Relaxed structures: P63/mmc Zr(0001) on Pm-3m ScPt3(111)

3 cells of Zr(0001) on 1 of ScPt3(111), with [01-10] along [10-1]; the film is strained by +0.2% and +0.2% in the plane and −0.1% along its normal. The learned potential PET-MAD placed the film on the substrate, for up to three pairs of terminations. DFT then relaxed up to 6 Å on each side of the interface, with the rest of the substrate held and the rest of the film rigid, and the same atoms of each slab alone.

The interface (Pt18Sc6Zr15), relaxed in r2SCAN+rVV10:
39
Lattice="5.6193 0 0 -2.8096 4.8664 0 0 0 38.4" pbc="T T F"
Sc 2.806 1.625 7.158
Pt -0.002 1.657 7.188
Pt -1.38 4.043 7.187
Pt 1.377 4.044 7.187
Sc -0.001 3.246 9.429
Pt 1.407 0.816 9.468
Pt 4.212 0.815 9.467
Pt 2.809 3.245 9.467
Sc 0 0 11.739
Pt 2.81 0 11.739
Pt -1.405 2.433 11.739
Pt 1.405 2.433 11.739
Pt 0 1.622 14.033
Sc 2.81 1.622 14.033
Pt -1.405 4.055 14.033
Pt 1.405 4.055 14.033
Pt 1.427 0.826 16.322
Pt 4.185 0.823 16.321
Pt 2.812 3.215 16.322
Sc 0 3.241 16.358
Sc 2.807 4.864 18.333
Pt 2.796 0.017 18.803
Pt 1.434 2.426 18.811
Pt 4.195 2.402 18.804
Zr -0.003 3.224 21.045
Zr 2.808 1.601 21.095
Zr 2.808 4.846 21.199
Zr 0.926 1.6 23.611
Zr -1.873 3.245 23.613
Zr 0.955 4.844 23.612
Zr 2.813 1.601 26.198
Zr 0.004 3.223 26.198
Zr 2.813 4.845 26.198
Zr 0.938 1.598 28.801
Zr 3.748 3.22 28.801
Zr 0.939 4.843 28.801
Zr 2.808 1.599 31.226
Zr -0.002 3.222 31.226
Zr 2.808 4.844 31.226

The strained slab of P63/mmc Zr(0001) alone (Zr15), relaxed in r2SCAN+rVV10:
15
Lattice="5.6193 0 0 -2.8096 4.8664 0 0 0 24" pbc="T T F"
Zr 2.824 1.585 6.977
Zr 0.014 3.207 6.977
Zr 2.824 4.829 6.977
Zr 0.951 1.584 9.382
Zr 3.76 3.206 9.382
Zr 0.951 4.828 9.382
Zr 2.824 1.582 11.996
Zr 0.014 3.204 11.996
Zr 2.824 4.826 11.996
Zr 0.949 1.579 14.598
Zr 3.759 3.201 14.598
Zr 0.949 4.824 14.598
Zr 2.819 1.581 17.023
Zr 0.009 3.203 17.023
Zr 2.819 4.825 17.023
